Relaxed structures: Im-3m Li(100) on Fd-3m LuRh2(100)

9 cells of Li(100) on 4 of LuRh2(100), with [010] along [011]; the film is strained by +0.3% and +0.3% in the plane and −0.3% along its normal. The learned potential PET-MAD placed the film on the substrate, for up to three pairs of terminations. DFT then relaxed up to 6 Å on each side of the interface, with the rest of the substrate held and the rest of the film rigid, and the same atoms of each slab alone.

The interface (Li63Lu28Rh56), relaxed in r2SCAN+rVV10:
147
Lattice="10.4503 0 0 0 10.4503 0 0 0 36" pbc="T T F"
Lu 5.217 2.607 6.529
Lu 10.442 2.607 6.529
Lu 5.217 7.832 6.529
Lu 10.442 7.832 6.529
Rh 2.611 1.231 7.266
Rh 7.837 1.231 7.266
Rh 2.617 3.988 7.263
Rh 7.842 3.988 7.263
Rh 2.611 6.456 7.266
Rh 7.837 6.456 7.266
Rh 2.617 9.213 7.263
Rh 7.842 9.213 7.263
Lu 5.218 5.219 8.324
Lu 10.443 5.219 8.324
Lu 5.218 10.444 8.324
Lu 10.443 10.444 8.324
Rh 1.307 2.612 9.05
Rh 3.899 2.612 9.065
Rh 6.532 2.612 9.05
Rh 9.124 2.612 9.065
Rh 1.307 7.837 9.05
Rh 3.899 7.837 9.065
Rh 6.532 7.837 9.05
Rh 9.124 7.837 9.065
Lu 2.608 0.001 10.047
Lu 7.833 0.001 10.047
Lu 2.608 5.226 10.047
Lu 7.833 5.226 10.047
Rh 0 1.308 10.934
Rh 5.225 1.308 10.934
Rh 0 3.909 10.938
Rh 5.225 3.909 10.938
Rh 0 6.533 10.934
Rh 5.225 6.533 10.934
Rh 0 9.134 10.938
Rh 5.225 9.134 10.938
Lu 2.613 2.613 11.871
Lu 7.838 2.613 11.871
Lu 2.613 7.838 11.871
Lu 7.838 7.838 11.871
Rh 1.306 0 12.795
Rh 3.919 0 12.795
Rh 6.531 0 12.795
Rh 9.144 0 12.795
Rh 1.306 5.225 12.795
Rh 3.919 5.225 12.795
Rh 6.531 5.225 12.795
Rh 9.144 5.225 12.795
Lu -0.001 2.622 13.726
Lu 5.228 2.62 13.726
Lu 5.228 7.828 13.726
Lu 10.449 7.83 13.726
Rh 2.613 1.307 14.636
Rh 7.839 1.304 14.643
Rh 2.615 3.924 14.627
Rh 7.838 3.928 14.635
Rh 2.612 6.526 14.627
Rh 7.839 6.523 14.636
Rh 2.614 9.143 14.636
Rh 7.838 9.146 14.643
Lu 5.238 -0.001 15.521
Lu 10.44 0.002 15.521
Lu 5.239 5.224 15.549
Lu 10.438 5.227 15.549
Rh 1.304 2.635 16.477
Rh 3.926 2.63 16.479
Rh 6.536 2.637 16.485
Rh 9.145 2.639 16.483
Rh 1.302 7.82 16.478
Rh 3.924 7.816 16.477
Rh 6.534 7.814 16.484
Rh 9.143 7.816 16.484
Lu 2.614 0.001 17.294
Lu 7.839 0.002 17.338
Lu 2.614 5.226 17.349
Lu 7.839 5.226 17.398
Rh 5.239 1.244 18.226
Rh 10.446 1.252 18.227
Rh 5.231 9.201 18.225
Rh 10.442 9.21 18.224
Rh 0.005 3.986 18.279
Rh 5.227 3.975 18.286
Rh 0.001 6.478 18.286
Rh 5.224 6.467 18.279
Li 2.619 2.628 18.86
Li 7.852 2.607 18.932
Li 2.614 7.826 18.861
Li 7.841 7.845 18.93
Li 1.279 0.009 20.124
Li 3.957 0.007 20.124
Li 9.197 0.028 20.314
Li 6.489 10.42 20.315
Li 10.322 2.557 20.448
Li 3.922 5.211 20.399
Li 6.459 5.228 20.436
Li 9.228 5.235 20.436
Li 1.313 5.251 20.395
Li 5.364 7.899 20.441
Li 5.406 2.53 20.455
Li 10.294 7.927 20.451
Li 2.634 2.088 21.635
Li 2.617 8.39 21.636
Li 7.856 3.317 22.562
Li 7.84 7.174 22.554
Li 0.767 0.022 22.901
Li 4.485 0.011 22.902
Li 7.849 0.026 22.898
Li 0.767 3.66 22.995
Li 4.497 3.657 22.999
Li 0.756 6.826 22.998
Li 4.483 6.824 22.998
Li 2.625 1.761 24.611
Li 6.109 1.761 24.611
Li 9.592 1.761 24.611
Li 2.625 5.244 24.611
Li 6.109 5.244 24.611
Li 9.592 5.244 24.611
Li 2.625 8.728 24.611
Li 6.109 8.728 24.611
Li 9.592 8.728 24.611
Li 0.883 0.023 26.29
Li 4.367 0.023 26.29
Li 7.85 0.023 26.29
Li 0.883 3.507 26.29
Li 4.367 3.507 26.29
Li 7.85 3.507 26.29
Li 0.883 6.99 26.29
Li 4.367 6.99 26.29
Li 7.85 6.99 26.29
Li 2.627 1.772 27.957
Li 6.11 1.772 27.957
Li 9.594 1.772 27.957
Li 2.627 5.256 27.957
Li 6.11 5.256 27.957
Li 9.594 5.256 27.957
Li 2.627 8.739 27.957
Li 6.11 8.739 27.957
Li 9.594 8.739 27.957
Li 0.885 0.033 29.799
Li 4.368 0.033 29.799
Li 7.852 0.033 29.799
Li 0.885 3.517 29.799
Li 4.368 3.517 29.799
Li 7.852 3.517 29.799
Li 0.885 7 29.799
Li 4.368 7 29.799
Li 7.852 7 29.799

The strained slab of Im-3m Li(100) alone (Li63), relaxed in r2SCAN+rVV10:
63
Lattice="10.4503 0 0 0 10.4503 0 0 0 24" pbc="T T F"
Li 0.882 0.034 6.702
Li 4.367 0.03 6.696
Li 7.852 0.032 6.698
Li 0.883 3.515 6.692
Li 4.368 3.515 6.69
Li 7.851 3.515 6.689
Li 0.888 7 6.692
Li 4.372 6.995 6.694
Li 7.853 6.998 6.691
Li 2.63 1.776 8.574
Li 6.109 1.775 8.573
Li 9.59 1.778 8.575
Li 2.627 5.254 8.572
Li 6.113 5.251 8.572
Li 9.594 5.255 8.572
Li 2.628 8.735 8.575
Li 6.111 8.735 8.574
Li 9.592 8.733 8.576
Li 0.885 0.028 10.326
Li 4.37 0.026 10.329
Li 7.852 0.026 10.33
Li 0.887 3.51 10.332
Li 4.37 3.512 10.333
Li 7.853 3.51 10.334
Li 0.886 6.991 10.332
Li 4.37 6.989 10.331
Li 7.851 6.99 10.333
Li 2.628 1.764 11.989
Li 6.111 1.764 11.989
Li 9.595 1.764 11.989
Li 2.628 5.248 11.989
Li 6.111 5.248 11.989
Li 9.595 5.248 11.989
Li 2.628 8.731 11.989
Li 6.111 8.731 11.989
Li 9.595 8.731 11.989
Li 0.886 0.027 13.668
Li 4.369 0.027 13.668
Li 7.853 0.027 13.668
Li 0.886 3.51 13.668
Li 4.369 3.51 13.668
Li 7.853 3.51 13.668
Li 0.886 6.994 13.668
Li 4.369 6.994 13.668
Li 7.853 6.994 13.668
Li 2.629 1.776 15.335
Li 6.112 1.776 15.335
Li 9.596 1.776 15.335
Li 2.629 5.259 15.335
Li 6.112 5.259 15.335
Li 9.596 5.259 15.335
Li 2.629 8.742 15.335
Li 6.112 8.742 15.335
Li 9.596 8.742 15.335
Li 0.887 0.036 17.177
Li 4.371 0.036 17.177
Li 7.854 0.036 17.177
Li 0.887 3.52 17.177
Li 4.371 3.52 17.177
Li 7.854 3.52 17.177
Li 0.887 7.003 17.177
Li 4.371 7.003 17.177
Li 7.854 7.003 17.177

The interface (Li63Lu28Rh56), relaxed in r2SCAN+rVV10:
147
Lattice="10.4503 0 0 0 10.4503 0 0 0 38.4" pbc="T T F"
Rh 2.613 0.685 7.656
Rh 7.838 0.685 7.656
Rh 2.613 5.91 7.656
Rh 7.838 5.91 7.656
Lu 5.221 5.18 8.245
Lu 10.446 5.18 8.245
Lu 5.221 10.405 8.245
Lu 10.446 10.405 8.245
Rh 1.344 2.586 9.097
Rh 3.873 2.581 9.102
Rh 6.569 2.586 9.097
Rh 9.098 2.581 9.102
Rh 1.344 7.811 9.097
Rh 3.873 7.806 9.102
Rh 6.569 7.811 9.097
Rh 9.098 7.806 9.102
Lu 2.611 5.135 10.1
Lu 7.836 5.135 10.1
Lu 2.611 10.36 10.1
Lu 7.836 10.36 10.1
Rh 0.001 1.31 10.91
Rh 5.226 1.31 10.91
Rh 0.001 3.911 10.914
Rh 5.226 3.911 10.914
Rh 0.001 6.535 10.91
Rh 5.226 6.535 10.91
Rh 0.001 9.136 10.914
Rh 5.226 9.136 10.914
Lu 2.613 2.567 11.839
Lu 7.838 2.567 11.839
Lu 2.613 7.792 11.839
Lu 7.838 7.792 11.839
Rh 1.306 0 12.785
Rh 3.919 0 12.785
Rh 6.531 0 12.785
Rh 9.144 0 12.785
Rh 1.306 5.225 12.785
Rh 3.919 5.225 12.785
Rh 6.531 5.225 12.785
Rh 9.144 5.225 12.785
Lu 0 2.613 13.708
Lu 5.225 2.613 13.708
Lu 0 7.838 13.708
Lu 5.225 7.838 13.708
Rh 2.599 1.293 14.638
Rh 7.834 1.294 14.648
Rh 2.603 3.91 14.613
Rh 7.837 3.9 14.613
Rh 2.607 6.512 14.624
Rh 7.827 6.51 14.625
Rh 2.61 9.132 14.621
Rh 7.834 9.121 14.624
Lu 0.033 5.213 15.526
Lu 5.235 5.22 15.533
Lu 0.029 10.443 15.513
Lu 5.243 10.446 15.518
Rh 1.296 2.628 16.472
Rh 3.91 2.621 16.461
Rh 6.518 2.629 16.484
Rh 9.145 2.621 16.499
Rh 1.301 7.81 16.451
Rh 3.914 7.812 16.459
Rh 6.517 7.8 16.47
Rh 9.147 7.791 16.47
Lu 7.908 5.177 17.336
Lu 2.664 10.438 17.336
Lu 7.904 10.433 17.31
Lu 2.655 5.21 17.382
Rh 0.049 1.235 18.271
Rh 5.218 1.276 18.267
Rh 5.192 3.939 18.321
Rh 0.07 6.455 18.3
Rh 5.206 6.494 18.333
Rh 0.035 9.133 18.261
Rh 5.227 9.162 18.266
Rh 0.057 3.898 18.39
Lu 2.587 2.597 19.132
Lu 7.876 2.583 19.132
Lu 2.645 7.833 19.118
Lu 7.84 7.787 19.062
Rh 6.911 5.169 19.913
Rh 6.894 10.406 19.862
Rh 1.654 10.385 19.973
Rh 1.657 5.211 20.121
Li 4.23 0.021 20.218
Li 9.351 10.428 20.158
Li 9.387 5.265 20.316
Li 4.27 5.265 20.435
Li 0.186 7.899 20.523
Li 5.31 2.615 20.609
Li 0.209 2.216 20.722
Li 5.368 8.008 20.697
Li 7.953 9.064 21.929
Li 6.45 0.611 22.223
Li 2.882 3.559 22.192
Li 7.363 3.67 22.164
Li 7.231 6.421 22.177
Li 2.655 6.864 22.183
Li 0.186 4.213 22.346
Li 0.34 10.125 22.338
Li 3.04 0.05 22.399
Li 10.194 6.897 22.831
Li 8.806 1.617 23.725
Li 5.012 5.21 23.765
Li 5.179 8.61 23.826
Li 4.946 1.993 24.022
Li 1.517 1.839 24.073
Li 1.742 5.227 24.348
Li 1.665 8.637 24.282
Li 8.614 5.132 24.361
Li 8.657 8.697 24.403
Li 3.389 3.474 25.799
Li 6.872 3.474 25.799
Li 10.356 3.474 25.799
Li 3.389 6.957 25.799
Li 6.872 6.957 25.799
Li 10.356 6.957 25.799
Li 3.389 10.441 25.799
Li 6.872 10.441 25.799
Li 10.356 10.441 25.799
Li 1.647 1.736 27.478
Li 5.13 1.736 27.478
Li 8.614 1.736 27.478
Li 1.647 5.22 27.478
Li 5.13 5.22 27.478
Li 8.614 5.22 27.478
Li 1.647 8.703 27.478
Li 5.13 8.703 27.478
Li 8.614 8.703 27.478
Li 3.39 0.002 29.145
Li 6.874 0.002 29.145
Li 10.357 0.002 29.145
Li 3.39 3.485 29.145
Li 6.874 3.485 29.145
Li 10.357 3.485 29.145
Li 3.39 6.969 29.145
Li 6.874 6.969 29.145
Li 10.357 6.969 29.145
Li 1.648 1.746 30.987
Li 5.132 1.746 30.987
Li 8.615 1.746 30.987
Li 1.648 5.229 30.987
Li 5.132 5.229 30.987
Li 8.615 5.229 30.987
Li 1.648 8.713 30.987
Li 5.132 8.713 30.987
Li 8.615 8.713 30.987

The interface (Li63Lu28Rh56), relaxed in r2SCAN+rVV10:
147
Lattice="10.4503 0 0 0 10.4503 0 0 0 38.4" pbc="T T F"
Rh 2.611 1.261 7.659
Rh 7.837 1.261 7.659
Rh 2.61 3.957 7.658
Rh 7.835 3.957 7.658
Rh 2.611 6.486 7.659
Rh 7.837 6.486 7.659
Rh 2.61 9.182 7.658
Rh 7.835 9.182 7.658
Lu 5.219 0.001 8.344
Lu 10.444 0.001 8.344
Lu 5.219 5.226 8.344
Lu 10.444 5.226 8.344
Rh 1.297 2.613 9.4
Rh 3.92 2.615 9.403
Rh 6.522 2.613 9.4
Rh 9.145 2.615 9.403
Rh 1.297 7.838 9.4
Rh 3.92 7.84 9.403
Rh 6.522 7.838 9.4
Rh 9.145 7.84 9.403
Lu 2.609 5.223 10.235
Lu 7.834 5.223 10.235
Lu 2.609 10.449 10.235
Lu 7.834 10.449 10.235
Rh 5.222 1.287 11.209
Rh 10.447 1.287 11.209
Rh 5.224 3.939 11.209
Rh 10.449 3.939 11.209
Rh 5.222 6.512 11.209
Rh 10.447 6.512 11.209
Rh 5.224 9.164 11.209
Rh 10.449 9.164 11.209
Lu 2.612 2.61 12.11
Lu 7.837 2.61 12.11
Lu 2.612 7.835 12.11
Lu 7.837 7.835 12.11
Rh 1.306 0 13.067
Rh 3.919 0 13.067
Rh 6.531 0 13.067
Rh 9.144 0 13.067
Rh 1.306 5.225 13.067
Rh 3.919 5.225 13.067
Rh 6.531 5.225 13.067
Rh 9.144 5.225 13.067
Lu 0 2.613 13.991
Lu 5.225 2.613 13.991
Lu 0 7.838 13.991
Lu 5.225 7.838 13.991
Rh 2.619 1.313 14.904
Rh 7.832 1.317 14.909
Rh 2.612 3.912 14.91
Rh 7.833 3.914 14.9
Rh 2.618 6.538 14.902
Rh 7.842 6.54 14.899
Rh 2.616 9.139 14.898
Rh 7.823 9.141 14.912
Lu -0.001 0.005 15.765
Lu 5.229 0.003 15.768
Lu 0.011 5.222 15.764
Lu 5.224 5.223 15.767
Rh 1.299 2.599 16.79
Rh 3.923 2.611 16.802
Rh 6.514 2.63 16.794
Rh 9.154 2.628 16.778
Rh 1.31 7.841 16.773
Rh 3.941 7.846 16.765
Rh 6.53 7.806 16.796
Rh 9.167 7.853 16.768
Lu 2.618 0.014 17.509
Lu 7.839 0.013 17.524
Lu 2.625 5.204 17.523
Lu 7.84 5.229 17.505
Rh 10.427 1.24 18.613
Rh 5.227 1.263 18.647
Rh 0.022 3.965 18.63
Rh 0.01 6.481 18.593
Rh 0.016 9.188 18.621
Rh 5.246 9.203 18.616
Rh 5.201 3.989 18.653
Rh 5.19 6.479 18.652
Lu 7.82 2.633 19.282
Lu 2.659 7.835 19.268
Lu 7.857 7.841 19.267
Lu 2.598 2.609 19.358
Li 1.359 5.35 20.465
Li 1.331 10.422 20.548
Li 6.518 5.319 20.604
Li 9.27 5.304 20.617
Li 3.98 10.376 20.558
Li 6.502 10.418 20.669
Li 9.216 10.362 20.682
Li 10.293 2.564 20.866
Li 5.379 2.669 20.974
Li 3.974 5.139 20.967
Li 5.163 7.848 21.047
Li 0.109 7.856 21.099
Li 7.784 7.851 22.533
Li 1.048 4.071 22.646
Li 3.648 1.414 22.699
Li 7.89 1.465 22.662
Li 7.972 4.391 22.74
Li 0.922 1.078 22.979
Li 2.608 9.06 23.11
Li 2.675 6.267 23.565
Li 5.853 9.884 23.699
Li 5.775 6.253 23.762
Li 9.905 6.364 23.82
Li 9.503 9.707 23.894
Li 5.844 2.993 24.001
Li 9.637 2.896 24.329
Li 2.704 3.15 24.377
Li 0.849 1.187 25.749
Li 4.333 1.187 25.749
Li 7.816 1.187 25.749
Li 0.849 4.67 25.749
Li 4.333 4.67 25.749
Li 7.816 4.67 25.749
Li 0.849 8.154 25.749
Li 4.333 8.154 25.749
Li 7.816 8.154 25.749
Li 2.591 2.933 27.428
Li 6.074 2.933 27.428
Li 9.558 2.933 27.428
Li 2.591 6.416 27.428
Li 6.074 6.416 27.428
Li 9.558 6.416 27.428
Li 2.591 9.899 27.428
Li 6.074 9.899 27.428
Li 9.558 9.899 27.428
Li 0.851 1.198 29.095
Li 4.334 1.198 29.095
Li 7.818 1.198 29.095
Li 0.851 4.682 29.095
Li 4.334 4.682 29.095
Li 7.818 4.682 29.095
Li 0.851 8.165 29.095
Li 4.334 8.165 29.095
Li 7.818 8.165 29.095
Li 2.592 2.942 30.938
Li 6.076 2.942 30.938
Li 9.559 2.942 30.938
Li 2.592 6.426 30.938
Li 6.076 6.426 30.938
Li 9.559 6.426 30.938
Li 2.592 9.909 30.938
Li 6.076 9.909 30.938
Li 9.559 9.909 30.938
